Relaxed structures from a DFT study of one Bi atom on free-standing graphene with a trivacancy

They can include metastable forms and reference structures, such as a clean host or a free molecule. Learned potentials proposed many of the starting structures, and made any amorphous part.

A slab (BiC69), relaxed in r2SCAN+rVV10:
70
Lattice="14.7285 0 0 -7.3642 12.7552 0 0 0 14" pbc="T T F"
C 4.918 5.83 6.11
C 7.373 5.829 6.112
C 3.676 6.526 6.133
C 6.138 6.54 6.077
C 3.651 7.941 6.123
C 6.107 7.966 6.071
C 4.872 8.658 6.098
C 7.295 8.722 6.13
C 8.636 2.249 6.241
C 6.173 3.697 6.198
C 8.626 3.67 6.199
C 4.939 4.415 6.182
C 7.396 4.399 6.153
C 9.859 4.358 6.23
C 2.453 5.816 6.216
C 9.822 5.803 6.229
C 8.585 6.548 6.166
C 8.546 7.997 6.204
C 2.404 8.618 6.188
C 2.383 10.029 6.21
C 4.836 10.082 6.154
C 3.582 10.717 6.188
C 5.935 10.928 6.237
C 7.373 0.137 6.342
C 9.833 0.102 6.273
C 9.869 1.511 6.267
C 7.402 1.558 6.289
C 11.135 2.147 6.302
C 6.183 2.281 6.301
C 11.095 3.607 6.292
C 3.722 3.719 6.293
C -2.43 4.343 6.329
C 2.478 4.412 6.302
C -2.462 5.781 6.325
C -0.017 5.793 6.321
C -3.694 6.516 6.302
C -1.249 6.505 6.34
C 1.203 6.503 6.26
C 1.185 7.919 6.255
C -0.046 8.633 6.341
C 7.234 10.192 6.263
C 1.171 10.754 6.293
C 3.68 12.114 6.258
C 1.222 12.167 6.298
C 4.986 12.634 6.306
C 12.396 1.354 6.376
C -1.198 3.617 6.405
C 1.26 3.703 6.423
C 0.008 4.367 6.381
C -1.269 7.932 6.375
C -3.724 7.953 6.371
C -4.957 8.693 6.36
C -2.503 8.657 6.442
C -0.054 10.057 6.371
C 4.961 1.587 6.457
C -1.142 2.171 6.514
C 3.753 2.319 6.475
C -1.267 10.778 6.484
C -1.224 12.196 6.457
C 4.934 0.172 6.576
C -5.001 10.12 6.581
C -2.516 10.087 6.56
C 8.458 10.777 6.595
C 0.108 1.573 6.742
C 1.289 2.312 6.669
C -3.732 10.811 6.728
C 2.564 1.643 6.781
C -3.656 12.252 6.853
C 2.6 0.304 7.13
Bi -6.72 12.487 7.929

A slab (BiC69, net moment 1 μB), relaxed in r2SCAN+rVV10:
70
Lattice="14.7285 0 0 -7.3642 12.7552 0 0 0 14" pbc="T T F"
C 7.362 5.825 6.123
C 9.818 5.827 6.105
C -3.67 6.524 6.123
C 8.596 6.536 6.08
C -3.647 7.938 6.113
C 8.626 7.96 6.073
C -4.868 8.652 6.093
C 7.436 8.71 6.139
C 6.111 3.669 6.215
C 8.564 3.696 6.197
C 7.339 4.398 6.162
C 9.797 4.413 6.176
C -2.446 5.816 6.205
C 4.913 5.802 6.248
C 6.148 6.544 6.182
C -1.179 7.92 6.244
C 6.186 7.989 6.216
C -2.402 8.619 6.18
C -2.381 10.031 6.207
C -4.832 10.075 6.154
C -3.583 10.719 6.19
C -5.945 10.9 6.243
C 4.903 0.104 6.282
C 7.363 0.137 6.338
C 4.869 1.514 6.283
C 7.335 1.557 6.29
C 3.606 2.155 6.325
C 6.101 2.25 6.252
C 8.554 2.28 6.297
C 3.642 3.611 6.313
C 11.014 3.718 6.287
C 2.437 4.345 6.343
C -2.472 4.412 6.298
C 4.878 4.36 6.251
C 0.023 5.795 6.318
C 2.469 5.782 6.335
C -1.198 6.505 6.251
C 1.254 6.506 6.34
C 3.699 6.515 6.316
C 0.049 8.634 6.331
C 7.493 10.173 6.271
C -1.168 10.755 6.289
C -3.674 12.119 6.267
C -1.215 12.168 6.298
C -4.965 12.661 6.323
C 2.347 1.366 6.399
C 9.777 1.586 6.447
C 1.204 3.622 6.413
C -1.251 3.704 6.428
C -0.002 4.37 6.384
C 1.275 7.933 6.37
C 3.729 7.951 6.378
C 2.506 8.657 6.439
C 4.961 8.688 6.368
C 0.057 10.058 6.362
C 1.232 12.196 6.447
C 1.148 2.177 6.531
C 10.984 2.318 6.466
C 1.271 10.778 6.473
C 9.802 0.171 6.564
C 2.52 10.086 6.553
C 5.004 10.116 6.581
C 6.271 10.772 6.59
C -1.282 2.315 6.674
C 3.736 10.81 6.723
C -0.098 1.577 6.757
C 12.174 1.643 6.772
C 3.663 12.25 6.841
C 12.135 0.303 7.121
Bi 6.725 12.482 7.927

A slab (BiC69, net moment 1 μB), relaxed in r2SCAN+rVV10:
70
Lattice="14.7285 0 0 -7.3642 12.7552 0 0 0 14" pbc="T T F"
Bi -6.73 12.487 6.076
C 2.587 0.304 6.887
C 2.548 1.643 7.239
C -3.669 12.251 7.164
C 0.092 1.578 7.252
C 1.276 2.315 7.338
C -3.742 10.811 7.28
C 4.92 0.171 7.442
C -5.009 10.116 7.418
C 8.452 10.772 7.407
C -1.155 2.178 7.477
C 3.738 2.318 7.545
C -2.526 10.087 7.451
C -1.277 10.779 7.533
C 12.375 1.368 7.605
C 4.945 1.586 7.56
C -1.21 3.622 7.596
C 1.245 3.704 7.585
C -0.004 4.371 7.627
C -1.28 7.934 7.638
C -3.734 7.952 7.623
C -4.967 8.688 7.63
C -2.512 8.658 7.565
C -0.063 10.058 7.648
C -1.237 12.197 7.558
C 7.36 0.138 7.667
C 9.819 0.105 7.722
C 9.854 1.514 7.72
C 7.387 1.558 7.714
C 11.116 2.156 7.678
C 6.168 2.281 7.707
C 8.621 2.251 7.75
C 11.08 3.612 7.69
C 3.708 3.718 7.723
C -2.443 4.346 7.663
C 2.466 4.412 7.713
C -2.475 5.783 7.67
C -0.029 5.795 7.693
C -3.705 6.516 7.686
C -1.26 6.507 7.668
C -0.055 8.635 7.678
C 7.23 10.174 7.726
C 1.162 10.756 7.721
C 3.668 12.12 7.736
C 1.209 12.169 7.709
C 4.958 12.662 7.678
C 6.158 3.696 7.806
C 8.611 3.67 7.785
C 4.926 4.414 7.829
C 7.383 4.398 7.838
C 9.844 4.361 7.75
C 2.44 5.816 7.803
C 9.809 5.802 7.752
C 1.192 6.505 7.759
C 8.574 6.544 7.816
C 1.173 7.92 7.765
C 8.537 7.989 7.78
C 2.396 8.62 7.829
C 2.375 10.031 7.802
C 4.827 10.075 7.846
C 3.577 10.719 7.814
C 5.939 10.899 7.755
C 4.904 5.827 7.897
C 7.361 5.826 7.876
C 3.664 6.524 7.882
C 6.127 6.536 7.919
C 3.641 7.938 7.891
C 6.097 7.961 7.924
C 4.862 8.653 7.907
C 7.287 8.71 7.857
